Relaxed structures: F-43m GaP(110) on C2/c Y2MoO6(100)

3 cells of GaP(110) on 1 of Y2MoO6(100), with [001] along [001]; the film is strained by −1.8% and −4.8% in the plane and +1.7% along its normal. The learned potential PET-MAD placed the film on the substrate, for up to three pairs of terminations. DFT then relaxed up to 6 Å on each side of the interface, with the rest of the substrate held and the rest of the film rigid, and the same atoms of each slab alone.

The interface (30 Ga, 12 Mo, 72 O, 30 P and 24 Y atoms), relaxed in r2SCAN+rVV10:
168
Lattice="5.3349 0 0 0 10.9804 0 0 0 56" pbc="T T F"
O 3.603 5.005 6.877
O 0.936 5.978 6.88
O 0.017 2.882 6.976
O 2.686 8.1 6.976
Mo 4.388 4.005 7.99
Mo 1.724 6.979 7.99
Y 1.41 1.5 8.168
Y 4.078 9.481 8.168
O 3.019 3.053 8.785
O 0.352 7.928 8.785
O 2.925 0.168 8.994
O 0.258 10.813 8.988
O 5.158 5.09 9.256
O 2.49 5.893 9.258
O 0.397 2.539 9.614
O 3.063 8.442 9.613
Y 1.598 4.097 10.523
Y 4.266 6.885 10.521
Y 4.227 1.208 10.566
Y 1.561 9.774 10.563
O 2.837 2.594 11.667
O 0.168 8.388 11.667
O 3.375 5.149 11.794
O 0.707 5.832 11.793
O 0.273 0.193 11.947
O 2.94 10.788 11.948
O 0.076 3.07 12.191
O 2.744 7.911 12.191
Mo 4.012 3.936 12.944
Mo 1.344 7.044 12.944
Y 1.73 1.275 13.168
Y 4.397 9.706 13.168
O 2.785 3.242 14.105
O 0.117 7.738 14.105
O 4.827 4.932 14.203
O 2.159 6.049 14.203
O 3.52 0.559 14.652
O 0.852 10.422 14.652
O 0.227 2.248 14.751
O 2.895 8.732 14.751
Y 1.282 4.216 15.687
Y 3.95 6.765 15.687
Mo 4.335 1.554 15.911
Mo 1.667 9.427 15.911
O 2.936 2.421 16.664
O 0.268 8.56 16.664
O 2.734 5.289 16.881
O 0.066 5.691 16.881
O 4.976 0.342 17.062
O 2.309 10.639 17.062
O 0.18 2.897 17.17
O 2.848 8.083 17.17
Y 1.448 1.484 18.3
Y 4.116 4.308 18.3
Y 1.448 6.672 18.3
Y 4.116 9.496 18.3
O 2.717 2.897 19.43
O 0.049 8.083 19.43
O 3.255 0.342 19.538
O 0.588 10.639 19.538
O 0.163 5.289 19.719
O 2.831 5.691 19.719
O 5.296 2.421 19.935
O 2.629 8.56 19.935
Mo 3.897 1.554 20.688
Mo 1.23 9.427 20.688
Y 1.615 4.216 20.912
Y 4.282 6.765 20.912
O 2.67 2.248 21.849
O 0.002 8.732 21.849
O 4.712 0.559 21.947
O 2.045 10.422 21.947
O 3.405 4.932 22.396
O 0.738 6.049 22.396
O 0.113 3.242 22.494
O 2.78 7.738 22.494
Y 1.167 1.275 23.431
Y 3.835 9.706 23.431
Mo 4.22 3.936 23.655
Mo 1.553 7.044 23.655
O 2.844 3.075 24.448
O 0.173 7.937 24.421
O 5.275 10.805 24.626
O 2.61 0.202 24.653
O 4.886 5.146 24.83
O 2.202 5.846 24.836
O 0.098 2.598 24.935
O 2.764 8.406 24.951
Y 3.999 1.243 25.999
Y 4.044 6.901 26.011
Y 1.334 9.81 25.976
Y 1.223 4.116 26.104
O 2.517 2.574 27.135
O 5.298 8.373 27.133
O 5.283 0.106 27.421
O 3.118 5.149 27.382
O 0.455 5.976 27.373
O 2.626 10.833 27.568
O 5.133 2.936 27.697
O 2.772 7.852 27.722
Mo 3.565 3.776 28.392
Mo 1.212 7.309 28.432
Y 1.301 1.356 28.479
Y 4.144 9.61 28.527
O 0.868 8.802 29.387
O 2.339 2.984 29.663
O 1.593 6.228 29.83
O 4.643 4.335 29.978
P 4.119 0.754 31.038
P 3.969 8.107 31.155
P 3.965 4.538 31.435
Ga 2.544 6.358 31.439
Ga 2.777 2.605 31.483
Ga 2.755 9.952 31.642
Ga 5.15 0.788 33.186
P 1.266 2.585 33.243
Ga 5.144 8.132 33.178
Ga 5.31 4.483 33.308
P 1.264 6.349 33.346
P 1.218 9.963 33.32
P 3.928 0.81 35.196
Ga 2.529 2.628 35.223
P 3.93 4.462 35.207
P 3.948 8.157 35.209
Ga 2.574 6.329 35.259
Ga 2.532 9.963 35.251
Ga 5.203 0.815 37.18
P 1.255 2.646 37.18
Ga 5.203 4.476 37.18
P 1.255 6.306 37.18
Ga 5.203 8.136 37.18
P 1.255 9.966 37.18
P 3.922 0.816 39.135
Ga 2.536 2.646 39.135
P 3.922 4.476 39.135
Ga 2.536 6.306 39.135
P 3.922 8.136 39.135
Ga 2.536 9.966 39.135
Ga 5.203 0.815 41.09
P 1.255 2.646 41.089
Ga 5.203 4.476 41.09
P 1.255 6.306 41.089
Ga 5.203 8.136 41.09
P 1.255 9.966 41.089
P 3.922 0.816 43.044
Ga 2.536 2.646 43.044
P 3.922 4.476 43.044
Ga 2.536 6.306 43.044
P 3.922 8.136 43.044
Ga 2.536 9.966 43.044
Ga 5.223 0.814 44.967
P 1.282 2.644 45.017
Ga 5.223 4.474 44.967
P 1.282 6.305 45.017
Ga 5.223 8.135 44.967
P 1.282 9.965 45.017
P 3.928 0.812 46.917
P 3.928 4.472 46.917
P 3.928 8.132 46.917
Ga 2.532 2.642 47.036
Ga 2.532 6.302 47.036
Ga 2.532 9.962 47.036
Ga 0.26 0.809 48.504
Ga 0.26 4.469 48.504
Ga 0.26 8.129 48.504
P 1.44 2.639 49.144
P 1.44 6.299 49.144
P 1.44 9.959 49.144

The strained slab of F-43m GaP(110) alone (30 Ga and 30 P atoms), relaxed in r2SCAN+rVV10:
60
Lattice="5.3349 0 0 0 10.9804 0 0 0 32" pbc="T T F"
P 4.068 0.837 6.955
P 4.068 4.497 6.955
P 4.069 8.158 6.955
Ga 2.889 2.667 7.604
Ga 2.889 6.328 7.604
Ga 2.888 9.988 7.604
Ga 5.149 0.838 9.064
Ga 5.149 4.498 9.065
Ga 5.149 8.158 9.064
P 1.215 2.668 9.182
P 1.215 6.328 9.182
P 1.215 9.988 9.182
P 3.909 0.838 11.085
Ga 2.512 2.668 11.135
P 3.909 4.498 11.086
Ga 2.512 6.328 11.135
P 3.91 8.158 11.085
Ga 2.512 9.988 11.135
Ga 5.167 0.836 13.066
P 1.219 2.667 13.066
Ga 5.167 4.497 13.066
P 1.219 6.327 13.066
Ga 5.167 8.157 13.066
P 1.219 9.987 13.066
P 3.886 0.837 15.02
Ga 2.499 2.667 15.02
P 3.886 4.497 15.02
Ga 2.499 6.327 15.02
P 3.886 8.157 15.02
Ga 2.499 9.987 15.02
Ga 5.167 0.836 16.975
P 1.219 2.667 16.975
Ga 5.167 4.497 16.975
P 1.219 6.327 16.975
Ga 5.167 8.157 16.975
P 1.219 9.987 16.975
P 3.886 0.837 18.93
Ga 2.499 2.667 18.93
P 3.886 4.497 18.93
Ga 2.499 6.327 18.93
P 3.886 8.157 18.93
Ga 2.499 9.987 18.93
Ga 5.186 0.835 20.852
P 1.246 2.665 20.903
Ga 5.186 4.495 20.852
P 1.246 6.326 20.903
Ga 5.186 8.156 20.852
P 1.246 9.986 20.903
P 3.891 0.833 22.802
P 3.891 4.493 22.802
P 3.891 8.153 22.802
Ga 2.496 2.663 22.921
Ga 2.496 6.323 22.921
Ga 2.496 9.983 22.921
Ga 0.224 0.83 24.39
Ga 0.224 4.49 24.39
Ga 0.224 8.15 24.39
P 1.403 2.66 25.029
P 1.403 6.32 25.029
P 1.403 9.98 25.029
